Relaxed structures from a DFT study of these cases:
- the reaction O-H* + Ru(EtCp)2 → O-Ru(EtCp)* + EtCpH (Ru(EtCp)2 = bis(ethylcyclopentadienyl)ruthenium) at a full inhibitor layer of butanethiol (bound by BuSH + OH* → C4H9S* + H2O; 3.3 per nm²), less one molecule per cell, on amorphous HfO2 with 6.7 OH per nm²
- bis(ethylcyclopentadienyl)ruthenium adsorbed on a full inhibitor layer of butanethiol (bound by BuSH + OH* → C4H9S* + H2O; 3.3 per nm²), less one molecule per cell, on amorphous HfO2 with 6.7 OH per nm²
- the reaction [C4H9S]* + Ru(EtCp)2 → EtCp* + [C4H9S]Ru(EtCp) (Ru(EtCp)2 = bis(ethylcyclopentadienyl)ruthenium) at a full inhibitor layer of butanethiol (bound by BuSH + OH* → C4H9S* + H2O; 3.3 per nm²), less one molecule per cell, on amorphous HfO2 with 6.7 OH per nm²
- the reaction O-H* + Ru(EtCp)2 → O-Ru(EtCp)* + EtCpH (Ru(EtCp)2 = bis(ethylcyclopentadienyl)ruthenium) at a full inhibitor layer of butanethiol (bound by BuSH + OH* → C4H9S* + H2O; 3.3 per nm²) on amorphous HfO2 with 6.7 OH per nm²
- bis(ethylcyclopentadienyl)ruthenium adsorbed on a full inhibitor layer of butanethiol (bound by BuSH + OH* → C4H9S* + H2O; 3.3 per nm²) on amorphous HfO2 with 6.7 OH per nm²

They can include metastable forms and reference structures, such as a clean host or a free molecule. Learned potentials proposed many of the starting structures, and made any amorphous part.

A slab (C15H38Hf28O60S2), relaxed in r2SCAN+rVV10 with the first 49 atoms held:
143
Lattice="11.0452 0 0 -0.3012 10.8186 0 0 0 32.5" pbc="T T F"
H 3.936 6.808 6
O 4.147 7.473 6.655
H 0.503 1.544 7.021
H 2.618 3.776 7.005
O 1.034 0.885 7.479
O 1.971 3.436 7.627
H 6.892 8.544 7.691
O 1.544 9.102 7.869
O 9.528 8.735 8.066
Hf 3.057 7.979 8.209
H 4.377 10.627 8.22
O 2.018 6.307 8.3
O 4.565 9.685 8.312
O 6.901 8.257 8.61
Hf -0.088 9.996 8.559
O 10.165 4.413 8.75
Hf 2.333 1.742 8.914
O 4.261 1.958 8.916
Hf 1.026 4.792 8.981
H 6.879 6.044 8.958
O 9.872 0.572 9.287
O 6.962 5.309 9.578
O 7.571 2.533 9.751
Hf 8.725 8.243 9.782
O 1.72 0.124 9.932
Hf 5.617 9.168 10.042
O 1.548 3.061 10.13
Hf 8.717 4.309 10.109
O 3.958 7.954 10.117
Hf 5.618 2.347 10.356
O 9.403 6.454 10.389
O 10.53 9.066 10.431
O 5.564 0.263 10.567
Hf 8.797 1.012 10.78
O 7.66 9.826 10.836
O 0.983 5.385 10.872
O 5.046 4.194 10.951
O 6.887 7.56 10.973
O 9.74 2.813 11.216
Hf 6.206 5.764 11.69
O 1.466 8.172 11.661
Hf 0.733 10.249 11.7
Hf -0.152 6.857 11.828
Hf 0.517 3.438 11.92
O 7.726 4.499 11.956
O 4.279 2.079 12.061
O 6.846 1.814 12.203
Hf 3.387 7.977 12.179
O 5.192 9.052 12.168
O 9.968 0.188 12.259
O 1.005 1.499 12.357
O 4.176 6.152 12.359
O 10.281 5.032 12.605
O 2.804 10.188 12.596
Hf 5.138 0.321 12.686
Hf 7.371 8.707 12.743
Hf 4.023 3.965 12.794
O 9.39 8.115 12.798
O 2.04 4.132 13.183
O 6.804 6.87 13.413
O 6.665 10.443 13.547
Hf 7.375 3.186 13.601
O 5.775 4.396 13.597
O 0.421 9.896 13.709
O 0.395 6.846 13.907
Hf 10.773 1.07 13.987
O 8.837 1.79 14.282
O -0.029 3.14 14.253
O 3.027 8.065 14.264
O 3.807 2.801 14.541
Hf 10.281 5.123 14.586
O 4.417 0.178 14.651
Hf 10.124 8.608 14.738
Hf 2.226 10.096 14.736
O 8.28 4.744 14.796
O 7.887 8.681 14.929
O 1.572 1.164 15.047
O 6.455 1.913 15.015
Hf 1.93 3.319 15.137
H 4.933 7.256 15.137
Hf 7.875 0.262 15.159
Hf 7.499 6.622 15.279
O 9.565 10.53 15.349
O 3.275 5.229 15.429
Hf 1.877 6.84 15.414
O 9.521 6.827 15.6
O 0.901 8.609 15.823
O 0.812 5.022 15.859
O 5.488 6.925 15.865
Hf 4.652 1.74 15.996
O 2.874 2.678 16.921
O 5.399 3.661 16.865
Hf 4.402 5.482 17.011
O 2.997 7.151 17.185
S 3.1 10.439 17.223
H 6.289 3.615 17.253
S 6.773 0.601 17.44
H 3.131 8.088 17.422
H 1.187 0.489 17.452
H 9.319 5.193 17.569
H 7.776 7.391 17.575
H 2.931 3.294 17.686
C 7.44 6.369 17.779
H 5.608 9.237 17.94
C 8.334 5.291 18.002
C 1.888 0.054 18.166
H 0.896 8.847 18.156
O 3.252 4.778 18.495
C 6.225 9.947 18.496
C 6.279 6.128 18.622
H 10.005 10.356 18.575
H 7.204 9.495 18.675
H 2.499 5.268 18.83
H 2.166 0.837 18.875
C 7.737 4.395 18.887
H 5.603 6.917 18.945
C 0.971 9.672 18.868
H 8.153 3.449 19.211
C 6.507 4.928 19.332
H 9.849 7.958 19.294
C 10.621 9.984 19.404
H 4.988 0.147 19.582
H 1.623 9.34 19.686
C 5.553 10.334 19.804
H 4.892 3.651 19.902
H 4.388 8.546 19.972
C 9.959 8.762 20.028
H 10.674 10.798 20.135
H 6.543 0.121 20.403
C 5.643 4.292 20.376
H 8.965 8.993 20.418
C 5.092 9.115 20.593
H 4.264 5.934 20.702
H 5.942 8.451 20.784
H 10.554 8.371 20.856
H 6.277 3.633 20.976
C 4.934 5.296 21.279
H 3.55 10.129 21.726
H 5.655 5.937 21.791
C 4.418 9.489 21.905
H 4.334 4.785 22.034
H 4.078 8.604 22.445
H 5.103 10.037 22.556

A molecule (C11H18RuS), relaxed in r2SCAN+rVV10:
31
C11H18RuS
C -3 0.215 -2.314
C -1.812 1.081 -2.705
C -0.568 0.761 -1.881
C 0.692 1.545 -2.185
S 1.939 0.951 -0.987
H -3.884 0.459 -2.904
H -2.776 -0.843 -2.464
H -3.25 0.352 -1.259
H -2.058 2.14 -2.577
H -1.576 0.941 -3.765
H -0.853 0.941 -0.804
H -0.351 -0.328 -2.016
H 0.535 2.619 -2.059
H 1.035 1.369 -3.207
Ru 0.437 -0.447 -0.024
C 1.474 -1.702 1.298
C 0.675 -0.765 2.041
C 1.141 0.236 3.046
C 2.564 0.731 2.83
C -0.707 -1.029 1.707
C -0.757 -2.104 0.779
C 0.586 -2.5 0.496
H 2.549 -1.786 1.324
H 0.445 1.08 3.038
H 1.056 -0.219 4.042
H 2.663 1.191 1.845
H 3.284 -0.086 2.897
H 2.832 1.469 3.586
H -1.554 -0.486 2.1
H -1.645 -2.506 0.317
H 0.883 -3.277 -0.193

A slab (C12H38Hf28O60S3), relaxed in r2SCAN+rVV10 with the first 49 atoms held:
141
Lattice="11.0452 0 0 -0.3012 10.8186 0 0 0 30" pbc="T T F"
H 3.936 6.808 6
O 4.147 7.473 6.655
H 0.503 1.544 7.021
H 2.618 3.776 7.005
O 1.034 0.885 7.479
O 1.971 3.436 7.627
H 6.892 8.544 7.691
O 1.544 9.102 7.87
O 9.528 8.735 8.066
Hf 3.057 7.979 8.209
H 4.377 10.627 8.22
O 2.018 6.307 8.3
O 4.565 9.685 8.312
O 6.901 8.257 8.61
Hf -0.088 9.996 8.559
O 10.165 4.413 8.75
Hf 2.333 1.742 8.914
O 4.261 1.958 8.916
Hf 1.026 4.792 8.981
H 6.879 6.044 8.958
O 9.872 0.572 9.287
O 6.962 5.309 9.578
O 7.571 2.533 9.751
Hf 8.725 8.243 9.782
O 1.72 0.124 9.932
Hf 5.617 9.168 10.042
O 1.548 3.061 10.13
Hf 8.717 4.309 10.109
O 3.958 7.954 10.117
Hf 5.618 2.347 10.356
O 9.403 6.454 10.389
O 10.53 9.066 10.431
O 5.564 0.263 10.567
Hf 8.797 1.012 10.78
O 7.66 9.826 10.836
O 0.983 5.385 10.872
O 5.046 4.194 10.951
O 6.887 7.56 10.973
O 9.74 2.813 11.216
Hf 6.206 5.764 11.69
O 1.466 8.172 11.661
Hf 0.733 10.249 11.7
Hf -0.152 6.857 11.828
Hf 0.517 3.438 11.92
O 7.726 4.499 11.956
O 4.279 2.079 12.061
O 6.846 1.814 12.203
Hf 3.387 7.977 12.179
O 5.192 9.052 12.168
O 9.97 0.19 12.259
O 1.007 1.501 12.359
O 4.18 6.151 12.361
O 10.279 5.033 12.61
O 2.803 10.186 12.59
Hf 5.132 0.315 12.681
Hf 7.38 8.714 12.735
Hf 4.023 3.96 12.801
O 9.397 8.119 12.799
O 2.039 4.134 13.188
O 6.824 6.869 13.396
O 6.664 10.449 13.536
Hf 7.388 3.183 13.589
O 5.776 4.385 13.61
O 0.426 9.898 13.713
O 0.393 6.85 13.91
Hf 10.778 1.074 13.993
O 8.84 1.795 14.284
O -0.028 3.144 14.26
O 3.031 8.065 14.265
O 3.787 2.769 14.529
O 4.425 0.157 14.642
Hf 10.275 5.127 14.594
Hf 10.133 8.61 14.747
Hf 2.227 10.088 14.739
O 8.271 4.739 14.829
O 7.894 8.706 14.916
O 6.469 1.923 15.035
O 1.572 1.169 15.064
Hf 1.931 3.323 15.146
H 4.879 7.465 15.148
Hf 7.876 0.251 15.154
Hf 7.498 6.662 15.271
O 9.575 10.538 15.349
O 3.28 5.204 15.437
Hf 1.881 6.828 15.42
O 9.516 6.832 15.607
O 5.47 7.048 15.802
O 0.909 8.6 15.835
O 0.81 5.026 15.855
Hf 4.636 1.717 15.99
H 6.342 3.611 16.521
O 5.411 3.603 16.771
Hf 4.506 5.516 16.938
O 2.893 2.714 16.953
O 3.029 7.1 17.156
S 3.081 10.438 17.207
H 8.215 3.965 17.327
H 1.073 0.212 17.441
S 6.728 0.451 17.419
H 3.121 8.004 17.501
H 5.477 9.072 17.578
H 3.038 3.324 17.702
S 7.048 6.042 17.762
C 1.867 0.001 18.158
C 8.155 4.644 18.184
H 7.131 9.109 18.199
C 6.173 9.631 18.205
H 9.736 10.592 18.154
H 9.148 5.085 18.312
H 1.093 8.756 18.508
H 9.609 8.872 18.525
O 3.723 4.844 18.643
H 2.062 0.918 18.716
H 8.828 2.113 18.963
C 9.705 9.868 18.971
C 1.2 9.676 19.091
H 6.743 3.444 19.261
C 7.726 3.897 19.433
H 4.2 4.453 19.377
H 8.799 10.068 19.547
H 4.457 7.969 19.572
C 5.633 9.769 19.617
H 4.766 10.439 19.604
C 8.728 2.807 19.805
H 2.023 9.515 19.797
C -0.099 9.942 19.852
H 9.714 3.257 19.965
H 6.081 7.74 20.185
C 5.227 8.424 20.208
H 0.258 0.107 20.334
H 7.616 4.604 20.263
H 6.39 10.242 20.252
H -0.19 9.21 20.661
H 7.318 1.58 20.892
C 8.298 2.038 21.046
H 9.004 1.243 21.291
C 4.698 8.556 21.629
H 3.835 9.226 21.664
H 8.224 2.699 21.913
H 4.386 7.59 22.032
H 5.461 8.966 22.294

A slab (C12H38Hf28O60S3), relaxed in r2SCAN+rVV10 with the first 49 atoms held:
141
Lattice="11.0452 0 0 -0.3012 10.8186 0 0 0 30" pbc="T T F"
H 3.936 6.808 6
O 4.147 7.473 6.655
H 0.503 1.544 7.021
H 2.618 3.776 7.005
O 1.034 0.885 7.479
O 1.971 3.436 7.627
H 6.892 8.544 7.691
O 1.544 9.102 7.87
O 9.528 8.735 8.066
Hf 3.057 7.979 8.209
H 4.377 10.627 8.22
O 2.018 6.307 8.3
O 4.565 9.685 8.312
O 6.901 8.257 8.61
Hf -0.088 9.996 8.559
O 10.165 4.413 8.75
Hf 2.333 1.742 8.914
O 4.261 1.958 8.916
Hf 1.026 4.792 8.981
H 6.879 6.044 8.958
O 9.872 0.572 9.287
O 6.962 5.309 9.578
O 7.571 2.533 9.751
Hf 8.725 8.243 9.782
O 1.72 0.124 9.932
Hf 5.617 9.168 10.042
O 1.548 3.061 10.13
Hf 8.717 4.309 10.109
O 3.958 7.954 10.117
Hf 5.618 2.347 10.356
O 9.403 6.454 10.389
O 10.53 9.066 10.431
O 5.564 0.263 10.567
Hf 8.797 1.012 10.78
O 7.66 9.826 10.836
O 0.983 5.385 10.872
O 5.046 4.194 10.951
O 6.887 7.56 10.973
O 9.74 2.813 11.216
Hf 6.206 5.764 11.69
O 1.466 8.172 11.661
Hf 0.733 10.249 11.7
Hf -0.152 6.857 11.828
Hf 0.517 3.438 11.92
O 7.726 4.499 11.956
O 4.279 2.079 12.061
O 6.846 1.814 12.203
Hf 3.387 7.977 12.179
O 5.192 9.052 12.168
O 9.97 0.19 12.259
O 1.007 1.501 12.359
O 4.18 6.151 12.362
O 10.279 5.032 12.61
O 2.803 10.185 12.589
Hf 5.132 0.316 12.68
Hf 7.38 8.714 12.736
Hf 4.023 3.961 12.8
O 9.397 8.118 12.799
O 2.038 4.135 13.188
O 6.823 6.869 13.397
O 6.663 10.449 13.535
Hf 7.387 3.184 13.589
O 5.776 4.385 13.61
O 0.426 9.897 13.713
O 0.393 6.849 13.911
Hf 10.779 1.075 13.994
O 8.841 1.795 14.283
O -0.028 3.144 14.262
O 3.031 8.065 14.266
O 3.786 2.77 14.529
O 4.424 0.159 14.641
Hf 10.275 5.128 14.594
Hf 10.133 8.611 14.748
Hf 2.227 10.088 14.739
O 8.271 4.74 14.827
O 7.894 8.707 14.916
O 6.468 1.923 15.033
O 1.573 1.169 15.065
Hf 1.932 3.324 15.147
Hf 7.876 0.252 15.152
H 4.882 7.468 15.155
Hf 7.499 6.662 15.272
O 9.575 10.538 15.35
O 3.28 5.204 15.439
Hf 1.881 6.828 15.422
O 9.516 6.832 15.608
O 5.471 7.049 15.808
O 0.908 8.6 15.837
O 0.81 5.027 15.856
Hf 4.635 1.717 15.989
H 6.34 3.613 16.517
O 5.409 3.604 16.767
Hf 4.507 5.515 16.94
O 2.894 2.713 16.953
O 3.029 7.1 17.158
S 3.082 10.438 17.208
H 8.161 3.922 17.312
H 1.073 0.207 17.438
S 6.729 0.454 17.415
H 3.122 8.003 17.504
H 5.485 9.073 17.595
H 3.047 3.322 17.701
S 7.052 6.029 17.763
C 1.868 0.005 18.157
C 8.155 4.619 18.156
H 9.16 5.044 18.223
H 7.144 9.12 18.202
C 6.185 9.639 18.212
H 9.735 10.577 18.15
H 1.101 8.762 18.528
H 9.617 8.862 18.548
O 3.728 4.836 18.643
H 2.061 0.929 18.706
H 8.792 2.074 18.941
C 9.708 9.866 18.978
C 1.205 9.689 19.102
H 6.778 3.471 19.332
C 7.78 3.902 19.44
H 4.204 4.466 19.388
H 4.547 7.943 19.622
C 5.658 9.785 19.628
H 8.802 10.068 19.553
H 4.77 10.426 19.613
C 8.773 2.791 19.769
H 9.78 3.214 19.847
H 2.027 9.538 19.809
C -0.096 9.96 19.858
H 6.184 7.785 20.223
C 5.305 8.437 20.244
H 6.407 10.294 20.245
H 0.256 0.133 20.324
H 7.736 4.623 20.262
H -0.184 9.241 20.678
H 7.405 1.65 20.997
C 8.413 2.066 21.058
H 9.102 1.244 21.261
C 4.785 8.571 21.669
H 3.885 9.191 21.7
H 8.441 2.746 21.913
H 4.537 7.6 22.098
H 5.531 9.041 22.314

A slab (C26H56Hf28O60RuS3), relaxed in r2SCAN+rVV10 with the first 49 atoms held:
174
Lattice="11.0452 0 0 -0.3012 10.8186 0 0 0 32.5" pbc="T T F"
H 3.936 6.808 6
O 4.147 7.473 6.655
H 0.503 1.544 7.021
H 2.618 3.776 7.005
O 1.034 0.885 7.479
O 1.971 3.436 7.627
H 6.892 8.544 7.691
O 1.544 9.102 7.869
O 9.528 8.735 8.066
Hf 3.057 7.979 8.209
H 4.377 10.627 8.22
O 2.018 6.307 8.3
O 4.565 9.685 8.312
O 6.901 8.257 8.61
Hf -0.088 9.996 8.559
O 10.165 4.413 8.75
Hf 2.333 1.742 8.914
O 4.261 1.958 8.916
Hf 1.026 4.792 8.981
H 6.879 6.044 8.958
O 9.872 0.572 9.287
O 6.962 5.309 9.578
O 7.571 2.533 9.751
Hf 8.725 8.243 9.782
O 1.72 0.124 9.932
Hf 5.617 9.168 10.042
O 1.548 3.061 10.13
Hf 8.717 4.309 10.109
O 3.958 7.954 10.117
Hf 5.618 2.347 10.356
O 9.403 6.454 10.389
O 10.53 9.066 10.431
O 5.564 0.263 10.567
Hf 8.797 1.012 10.78
O 7.66 9.826 10.836
O 0.983 5.385 10.872
O 5.046 4.194 10.951
O 6.887 7.56 10.973
O 9.74 2.813 11.216
Hf 6.206 5.764 11.69
O 1.466 8.172 11.661
Hf 0.733 10.249 11.7
Hf -0.152 6.857 11.828
Hf 0.517 3.438 11.92
O 7.726 4.499 11.956
O 4.279 2.079 12.061
O 6.846 1.814 12.203
Hf 3.387 7.977 12.179
O 5.192 9.052 12.168
O 9.974 0.193 12.26
O 1.009 1.505 12.362
O 4.179 6.151 12.36
O 10.278 5.031 12.612
O 2.801 10.189 12.586
Hf 5.131 0.317 12.679
Hf 7.378 8.707 12.738
Hf 4.021 3.963 12.797
O 9.396 8.117 12.797
O 2.036 4.149 13.189
O 6.82 6.865 13.406
O 6.666 10.449 13.528
Hf 7.39 3.182 13.587
O 5.776 4.378 13.607
O 0.425 9.899 13.711
O 0.391 6.848 13.911
Hf 10.784 1.077 13.998
O 8.842 1.79 14.281
O -0.026 3.148 14.27
O 3.031 8.075 14.257
O 3.783 2.775 14.519
O 4.416 0.163 14.64
Hf 10.264 5.131 14.598
Hf 10.136 8.604 14.747
Hf 2.225 10.092 14.731
O 8.261 4.738 14.837
O 7.892 8.71 14.916
O 6.468 1.918 15.038
Hf 7.88 0.24 15.144
O 1.578 1.17 15.064
Hf 1.935 3.345 15.149
H 4.902 7.499 15.223
Hf 7.483 6.663 15.291
Hf 1.901 6.821 15.404
O 9.58 10.535 15.358
O 3.26 5.204 15.472
O 9.507 6.834 15.612
O 0.906 8.596 15.831
O 0.788 5.033 15.877
O 5.491 7.07 15.868
Hf 4.619 1.727 15.983
H 6.284 3.64 16.339
O 5.406 3.608 16.737
O 2.886 2.707 16.948
Hf 4.484 5.504 17.028
O 3.03 7.178 17.137
S 3.031 10.447 17.234
H 0.643 10.574 17.32
S 6.686 0.433 17.377
H 3.14 8.116 17.381
H 7.808 3.714 17.53
H 3.073 3.362 17.661
H 9.155 4.817 17.81
S 7.088 6.004 17.815
H 5.454 9.08 17.813
C 1.427 10.813 18.037
C 8.151 4.546 18.149
H 1.699 1.071 18.22
H 0.314 3.957 18.329
C 6.159 9.718 18.348
H 9.654 10.45 18.279
H 1.498 6.37 18.419
H 7.119 9.2 18.393
O 3.656 4.812 18.581
H 9.786 8.831 18.97
H 1.294 8.941 19.071
H 7.925 2.033 19.196
C 0.567 4.505 19.223
C 9.743 9.896 19.216
H 9.59 2.524 19.329
H 5.295 3.456 19.32
C 1.144 5.809 19.269
C 1.251 10.01 19.314
H 3.374 1.626 19.428
C 8.161 4.123 19.612
H 4.752 10.689 19.628
C 5.642 10.06 19.734
C 8.6 2.669 19.777
H 8.826 10.071 19.783
H 7.157 4.233 20.018
H 4.552 8.226 20.008
H 2.089 10.214 19.992
C -0.073 10.318 20.015
H 0.18 0.576 20.225
C 3.596 2.395 20.154
Ru 2.516 4.338 20.247
H 8.806 4.796 20.189
C 4.938 3.076 20.275
H 6.389 10.663 20.265
C 0.395 4.09 20.575
C 1.319 6.209 20.615
C 5.289 8.828 20.556
H 5.71 2.41 20.693
H 5.758 5.799 20.659
H 6.174 8.193 20.671
H -0.023 3.152 20.902
H 1.722 7.153 20.955
H -0.084 9.813 20.988
C 8.603 2.198 21.227
C 4.516 4.182 21.234
H 9.032 1.198 21.321
C 2.892 2.554 21.373
C 0.857 5.135 21.446
H 7.587 2.157 21.628
C 5.319 5.395 21.575
H 2.056 1.963 21.72
H 3.838 9.834 21.812
H 9.171 2.871 21.877
C 4.732 9.213 21.921
H 4.641 6.164 21.954
C 3.474 3.675 22.051
H 7.111 4.369 22.279
H 4.463 8.339 22.517
H 5.464 9.793 22.491
C 6.412 5.135 22.616
H 6.982 6.046 22.812
C 0.682 5.178 22.928
H 9.555 5.182 22.867
H 10.271 6.79 22.905
H 3.145 4.087 22.994
H 0.763 4.168 23.341
C 10.366 5.775 23.294
H 1.481 5.775 23.378
H 5.977 4.796 23.56
H 10.231 5.808 24.377

A slab (C19H46Hf28O60RuS3), relaxed in r2SCAN+rVV10 with the first 49 atoms held:
157
Lattice="11.0452 0 0 -0.3012 10.8186 0 0 0 32.5" pbc="T T F"
H 3.936 6.808 6
O 4.147 7.473 6.655
H 0.503 1.544 7.021
H 2.618 3.776 7.005
O 1.034 0.885 7.479
O 1.971 3.436 7.627
H 6.892 8.544 7.691
O 1.544 9.102 7.869
O 9.528 8.735 8.066
Hf 3.057 7.979 8.209
H 4.377 10.627 8.22
O 2.018 6.307 8.3
O 4.565 9.685 8.312
O 6.901 8.257 8.61
Hf -0.088 9.996 8.559
O 10.165 4.413 8.75
Hf 2.333 1.742 8.914
O 4.261 1.958 8.916
Hf 1.026 4.792 8.981
H 6.879 6.044 8.958
O 9.872 0.572 9.287
O 6.962 5.309 9.578
O 7.571 2.533 9.751
Hf 8.725 8.243 9.782
O 1.72 0.124 9.932
Hf 5.617 9.168 10.042
O 1.548 3.061 10.13
Hf 8.717 4.309 10.109
O 3.958 7.954 10.117
Hf 5.618 2.347 10.356
O 9.403 6.454 10.389
O 10.53 9.066 10.431
O 5.564 0.263 10.567
Hf 8.797 1.012 10.78
O 7.66 9.826 10.836
O 0.983 5.385 10.872
O 5.046 4.194 10.951
O 6.887 7.56 10.973
O 9.74 2.813 11.216
Hf 6.206 5.764 11.69
O 1.466 8.172 11.661
Hf 0.733 10.249 11.7
Hf -0.152 6.857 11.828
Hf 0.517 3.438 11.92
O 7.726 4.499 11.956
O 4.279 2.079 12.061
O 6.846 1.814 12.203
Hf 3.387 7.977 12.179
O 5.192 9.052 12.168
O 9.966 0.189 12.26
O 1.007 1.497 12.354
O 4.185 6.156 12.359
O 10.272 5.037 12.6
O 2.8 10.183 12.59
Hf 5.133 0.318 12.682
Hf 7.381 8.711 12.737
Hf 4.025 3.965 12.8
O 9.399 8.118 12.799
O 2.041 4.133 13.172
O 6.829 6.865 13.404
O 6.665 10.445 13.534
Hf 7.389 3.181 13.584
O 5.779 4.388 13.615
O 0.423 9.899 13.712
O 0.394 6.848 13.919
Hf 10.775 1.076 13.989
O -0.033 3.145 14.23
O 8.839 1.796 14.287
O 3.012 8.072 14.284
O 3.788 2.773 14.517
O 4.415 0.149 14.64
Hf 10.259 5.123 14.579
Hf 10.131 8.615 14.749
Hf 2.218 10.081 14.74
O 8.262 4.736 14.837
O 7.897 8.708 14.92
O 6.46 1.909 15.009
O 1.566 1.18 15.064
Hf 1.934 3.327 15.126
Hf 7.875 0.25 15.153
H 4.888 7.531 15.176
Hf 7.489 6.666 15.287
O 9.575 10.541 15.35
O 3.275 5.263 15.395
Hf 1.861 6.82 15.443
O 9.512 6.83 15.608
O 0.796 5.004 15.826
O 5.473 7.117 15.835
O 0.896 8.615 15.846
Hf 4.628 1.708 15.982
H 6.341 3.583 16.345
O 5.446 3.586 16.707
O 2.917 2.753 16.934
Hf 4.573 5.462 16.895
S 3.069 10.488 17.225
O 2.96 7.144 17.272
H 1.125 0.458 17.441
S 6.724 0.477 17.409
H 3.054 8.093 17.486
H 5.509 9.087 17.649
H 3.078 3.393 17.665
H 8.876 4.469 17.837
S 7.038 6.012 17.792
H 10.352 6.357 17.777
H 7.329 3.632 18.013
C 1.909 0.235 18.165
H 10.069 0.279 18.208
H 0.213 3.829 18.206
C 7.908 4.494 18.34
H 7.153 9.184 18.287
C 6.185 9.688 18.259
O 3.635 4.945 18.474
H 2.19 1.172 18.648
C -0.163 6.01 18.653
H 0.982 9.077 18.657
H 9.534 9.415 18.668
C 0.312 4.664 18.887
Ru 1.95 5.916 18.853
C 9.697 10.424 19.064
C 1.166 10.021 19.179
H 4.736 10.507 19.608
H 8.81 10.713 19.63
H 9.488 2.81 19.683
H 4.518 8.031 19.68
C 5.628 9.873 19.659
C 8.076 4.429 19.848
C 0.191 6.793 19.78
H -0.024 7.838 19.924
H 1.983 9.833 19.886
C -0.093 10.463 19.928
H 7.846 2.297 20.004
C 0.954 4.63 20.169
H 8.763 5.212 20.183
H 0.358 0.657 20.322
C 8.593 3.054 20.267
H 7.11 4.619 20.328
H 6.146 7.88 20.3
C 5.27 8.537 20.3
H 6.36 10.405 20.278
H 1.425 3.773 20.63
C 0.929 5.968 20.696
H -0.236 9.823 20.806
C 4.736 8.699 21.716
H 3.84 9.326 21.727
C 8.922 2.982 21.75
H 1.816 7.464 21.899
H 9.271 1.987 22.036
H 9.707 3.699 22.004
C 1.489 6.425 22
H 2.376 5.835 22.246
H 4.475 7.735 22.156
H 8.046 3.218 22.36
H 5.477 9.175 22.363
H 10.601 6.88 22.883
C 0.456 6.312 23.125
H 0.161 5.273 23.281
H 0.858 6.695 24.064

A slab (C12H38Hf28O60S3), relaxed in r2SCAN+rVV10 with the first 49 atoms held:
141
Lattice="11.0452 0 0 -0.3012 10.8186 0 0 0 30" pbc="T T F"
H 3.936 6.808 6
O 4.147 7.473 6.655
H 0.503 1.544 7.021
H 2.618 3.776 7.005
O 1.034 0.885 7.479
O 1.971 3.436 7.627
H 6.892 8.544 7.691
O 1.544 9.102 7.87
O 9.528 8.735 8.066
Hf 3.057 7.979 8.209
H 4.377 10.627 8.22
O 2.018 6.307 8.3
O 4.565 9.685 8.312
O 6.901 8.257 8.61
Hf -0.088 9.996 8.559
O 10.165 4.413 8.75
Hf 2.333 1.742 8.914
O 4.261 1.958 8.916
Hf 1.026 4.792 8.981
H 6.879 6.044 8.958
O 9.872 0.572 9.287
O 6.962 5.309 9.578
O 7.571 2.533 9.751
Hf 8.725 8.243 9.782
O 1.72 0.124 9.932
Hf 5.617 9.168 10.042
O 1.548 3.061 10.13
Hf 8.717 4.309 10.109
O 3.958 7.954 10.117
Hf 5.618 2.347 10.356
O 9.403 6.454 10.389
O 10.53 9.066 10.431
O 5.564 0.263 10.567
Hf 8.797 1.012 10.78
O 7.66 9.826 10.836
O 0.983 5.385 10.872
O 5.046 4.194 10.951
O 6.887 7.56 10.973
O 9.74 2.813 11.216
Hf 6.206 5.764 11.69
O 1.466 8.172 11.661
Hf 0.733 10.249 11.7
Hf -0.152 6.857 11.828
Hf 0.517 3.438 11.92
O 7.726 4.499 11.956
O 4.279 2.079 12.061
O 6.846 1.814 12.203
Hf 3.387 7.977 12.179
O 5.192 9.052 12.168
O 9.971 0.189 12.258
O 1.007 1.501 12.358
O 4.179 6.152 12.359
O 10.281 5.033 12.614
O 2.802 10.186 12.589
Hf 5.134 0.317 12.68
Hf 7.379 8.714 12.736
Hf 4.025 3.963 12.804
O 9.398 8.117 12.798
O 2.039 4.129 13.181
O 6.822 6.868 13.394
O 6.663 10.449 13.538
Hf 7.384 3.183 13.595
O 5.778 4.39 13.614
O 0.428 9.894 13.712
O 0.396 6.848 13.914
Hf 10.778 1.072 13.992
O 8.839 1.793 14.284
O -0.027 3.142 14.265
O 3.031 8.07 14.268
O 3.793 2.769 14.529
O 4.424 0.155 14.64
Hf 10.278 5.126 14.598
Hf 10.132 8.608 14.747
Hf 2.228 10.086 14.739
O 8.274 4.736 14.831
O 7.891 8.701 14.91
O 6.463 1.918 15.034
O 1.577 1.166 15.058
Hf 1.934 3.319 15.138
Hf 7.879 0.252 15.156
H 4.875 7.498 15.152
Hf 7.492 6.655 15.268
O 9.575 10.535 15.337
O 3.293 5.218 15.392
Hf 1.884 6.83 15.422
O 9.51 6.828 15.607
O 5.458 7.066 15.802
O 0.907 8.599 15.84
O 0.82 5.026 15.86
Hf 4.634 1.709 15.992
H 6.343 3.588 16.67
O 5.387 3.592 16.801
O 2.887 2.701 16.936
Hf 4.507 5.5 16.908
O 3.027 7.106 17.175
S 3.097 10.425 17.222
S 6.771 0.526 17.432
H 8.184 3.966 17.426
H 3.168 8.036 17.435
H 1.35 0.795 17.469
H 8.52 8.639 17.498
H 3.03 3.311 17.69
H 6.077 8.987 17.722
S 7.004 6.053 17.762
C 1.868 0.077 18.105
H 9.24 10.141 18.053
H 0.957 9.994 18.169
C 8.075 4.657 18.269
H 9.062 5.091 18.448
C 8.81 9.194 18.397
C 6.319 9.798 18.413
O 3.597 4.801 18.543
H 10.722 8.169 18.519
H 2.936 5.322 19.004
H 8.747 2.179 19.14
H 5.451 9.951 19.056
C 9.857 8.385 19.15
C 7.557 9.457 19.227
H 6.592 3.479 19.279
H 2.898 1.452 19.396
H 0.502 2.06 19.379
C 2.132 0.673 19.476
C 7.561 3.936 19.503
H 9.434 7.43 19.477
H 7.312 8.547 19.789
C 8.546 2.868 19.968
H 10.208 8.914 20.041
H 7.751 10.243 19.964
H 0.072 0.522 20.097
C 0.862 1.282 20.062
H 9.501 3.343 20.221
H 2.23 10.725 20.15
H 7.39 4.662 20.304
H 7.09 1.575 20.911
C 8.023 2.085 21.163
C 1.079 1.872 21.449
H 1.85 2.646 21.424
H 8.741 1.33 21.491
H 0.166 2.32 21.843
H 7.822 2.745 22.011
H 1.405 1.104 22.155
